Relaxed surfaces of Co4Ni (I4/m)

Miller indices refer to the conventional cell with roughly a = 5.5 Å, c = 3.5 Å. A slab's termination, or an adsorbate's site, needn't be the most stable one. Unless it was free, the lattice is the bulk crystal's, which may come from another functional.

A (121) slab (24 Co and 6 Ni atoms, net moment 48.5 μB), relaxed in r2SCAN:
30
Lattice="4.2761 0 0 -2.0968 6.1957 0 0 0 24.1263" pbc="T T F"
Ni 0.722 3.698 7.028
Co 0.71 1.224 7.08
Co 2.859 2.483 7.068
Co -1.398 4.937 7.071
Co 0.763 6.178 7.072
Co 2.141 1.231 9.015
Co 0.009 2.469 9.011
Co 2.156 3.721 9.008
Co 0.038 4.957 8.999
Ni -2.093 6.194 9.048
Ni 1.454 2.501 11.048
Co 1.438 0.024 11.068
Co 3.589 1.263 11.063
Co -0.676 3.743 11.064
Co 1.474 4.973 11.07
Co 2.867 0.033 13.063
Co 0.742 1.272 13.059
Co 2.885 2.519 13.057
Co 0.759 3.748 13.063
Ni -1.372 4.991 13.078
Co 0.038 0.065 15.111
Ni 2.175 1.298 15.079
Co 0.045 2.534 15.127
Co 2.203 3.771 15.119
Co 0.074 5.022 15.115
Co 1.469 0.072 17.046
Co 3.595 1.314 17.054
Co 1.48 2.555 17.055
Ni -0.64 3.793 17.098
Co 1.499 5.008 17.059

A (231) slab (64 Co and 16 Ni atoms, net moment 130.9 μB), relaxed in r2SCAN:
80
Lattice="8.5523 0 0 -0.6439 8.9244 0 0 0 25.2365" pbc="T T F"
Ni 7.899 8.88 7.141
Co 1.445 7.682 7.431
Co 5.8 7.674 7.405
Co 3.607 6.534 7.665
Co 7.878 6.511 7.678
Co 1.475 5.299 7.91
Co 5.757 5.296 7.923
Co 3.594 4.099 8.179
Co 7.869 4.093 8.189
Ni 1.435 2.876 8.406
Ni 5.717 2.888 8.432
Co 7.847 1.69 8.649
Co 3.579 1.708 8.741
Co 5.711 0.487 8.919
Co 1.448 0.5 8.962
Co 2.952 8.22 9.206
Co 7.183 8.198 9.279
Co 0.776 6.984 9.538
Co 5.053 6.986 9.533
Ni 2.909 5.791 9.824
Ni 7.186 5.775 9.851
Co 0.76 4.559 10.054
Co 5.028 4.564 10.066
Co 2.869 3.372 10.34
Co 7.147 3.37 10.363
Co 0.729 2.159 10.65
Co 5.004 2.161 10.654
Co 2.868 0.961 10.942
Co 7.137 0.967 10.926
Ni 0.087 8.677 11.213
Ni 4.365 8.679 11.2
Co 2.231 7.483 11.484
Co 6.494 7.462 11.527
Co 0.07 6.256 11.792
Co 4.345 6.262 11.795
Co 6.482 5.04 12.069
Co 2.206 5.051 12.065
Co 0.051 3.841 12.336
Co 4.324 3.839 12.334
Ni 2.177 2.634 12.612
Ni 6.458 2.632 12.625
Co 0.032 1.426 12.9
Co 4.311 1.427 12.903
Co 2.153 0.227 13.167
Co 6.429 0.215 13.172
Co 3.646 7.929 13.442
Co 7.921 7.935 13.444
Co 1.497 6.729 13.709
Co 5.76 6.708 13.752
Ni 3.626 5.512 14.036
Ni 7.904 5.514 14.024
Co 1.498 4.3 14.31
Co 5.767 4.306 14.295
Co 3.631 3.106 14.582
Co 7.906 3.108 14.587
Co 1.487 1.897 14.874
Co 5.766 1.894 14.897
Co 3.607 0.703 15.171
Co 7.875 0.708 15.182
Ni 0.805 8.416 15.386
Ni 5.082 8.4 15.412
Co 2.938 7.205 15.703
Co 7.215 7.207 15.699
Co 0.808 5.993 15.957
Co 5.039 5.971 16.03
Co 2.923 4.779 16.318
Co 7.186 4.767 16.275
Co 5.056 3.558 16.496
Co 0.788 3.577 16.588
Ni 2.918 2.379 16.805
Ni 7.199 2.39 16.83
Co 0.766 1.174 17.048
Co 5.04 1.167 17.058
Co 2.233 8.895 17.313
Co 6.516 8.892 17.326
Co 0.113 7.68 17.558
Co 4.384 7.657 17.571
Co 2.191 6.517 17.832
Co 6.546 6.51 17.806
Ni 0.092 5.311 18.096

A (120) slab (36 Co and 9 Ni atoms, net moment 74.2 μB), relaxed in r2SCAN:
45
Lattice="3.525 0 0 0 12.3203 0 0 0 23.8866" pbc="T T F"
Ni 0 4.918 7.079
Co 0 9.86 7.136
Co 0 12.314 7.149
Co 0 2.452 7.168
Co 0 7.365 7.17
Co 1.762 1.206 8.204
Co 1.762 3.704 8.202
Co 1.762 6.136 8.178
Ni 1.762 8.6 8.209
Co 1.762 11.06 8.193
Co 0 2.474 9.485
Co 0 4.929 9.483
Co 0 7.389 9.489
Co 0 9.835 9.478
Ni 0 12.315 9.487
Co 1.762 1.227 10.694
Ni 1.762 3.691 10.702
Co 1.762 6.168 10.703
Co 1.762 8.623 10.713
Co 1.762 11.09 10.705
Co 0 2.468 11.947
Co 0 4.923 11.937
Ni 0 7.392 11.943
Co 0 9.861 11.949
Co 0 12.317 11.94
Co 1.762 1.237 13.193
Co 1.762 3.695 13.181
Co 1.762 6.162 13.174
Co 1.762 8.617 13.184
Ni 1.762 11.093 13.184
Ni 0 2.469 14.399
Co 0 4.949 14.409
Co 0 7.396 14.398
Co 0 9.856 14.404
Co 0 12.31 14.401
Co 1.762 1.258 15.683
Co 1.762 3.724 15.694
Ni 1.762 6.185 15.678
Co 1.762 8.648 15.708
Co 1.762 11.08 15.685
Co 0 0.012 16.718
Co 0 2.47 16.737
Co 0 7.42 16.716
Co 0 4.925 16.751
Ni 0 9.867 16.807

A (312) slab (36 Co and 9 Ni atoms, net moment 74 μB), relaxed in r2SCAN:
45
Lattice="4.2761 0 0 1.3704 10.0983 0 0 0 23.9409" pbc="T T F"
Co 2.815 1.989 7.146
Ni 2.822 8.047 7.093
Co 1.377 10.071 7.127
Co 1.436 4.022 7.172
Co 4.304 6.076 7.152
Co 0.66 1.991 8.199
Ni 3.563 4.03 8.204
Co 2.16 6.058 8.211
Co 4.955 8.093 8.213
Co 3.498 10.069 8.214
Ni 4.264 0.008 9.517
Co 2.823 2.027 9.485
Co 1.418 4.042 9.496
Co 4.255 6.052 9.491
Co 2.802 8.076 9.495
Co 2.122 0.018 10.72
Co 0.683 2.034 10.718
Co 3.531 4.055 10.719
Ni 2.104 6.073 10.726
Co 4.938 8.088 10.727
Co 4.248 0.019 11.967
Ni 2.823 2.043 11.97
Co 1.399 4.066 11.973
Co 4.23 6.082 11.965
Co 2.787 8.102 11.976
Co 2.115 0.031 13.222
Co 0.688 2.051 13.223
Co 3.524 4.067 13.22
Co 2.078 6.096 13.213
Ni 4.913 8.111 13.215
Co 4.229 0.044 14.445
Ni 1.382 4.078 14.423
Co 4.215 6.108 14.446
Co 2.823 2.058 14.456
Co 2.761 8.132 14.45
Ni 2.084 0.056 15.737
Co 0.711 2.095 15.742
Co 3.519 4.115 15.727
Co 2.062 6.091 15.728
Co 4.857 8.126 15.73
Co 4.211 0.064 16.769
Co 2.831 2.096 16.795
Co 1.364 4.113 16.814
Ni 4.195 6.137 16.848
Co 2.713 8.108 16.789
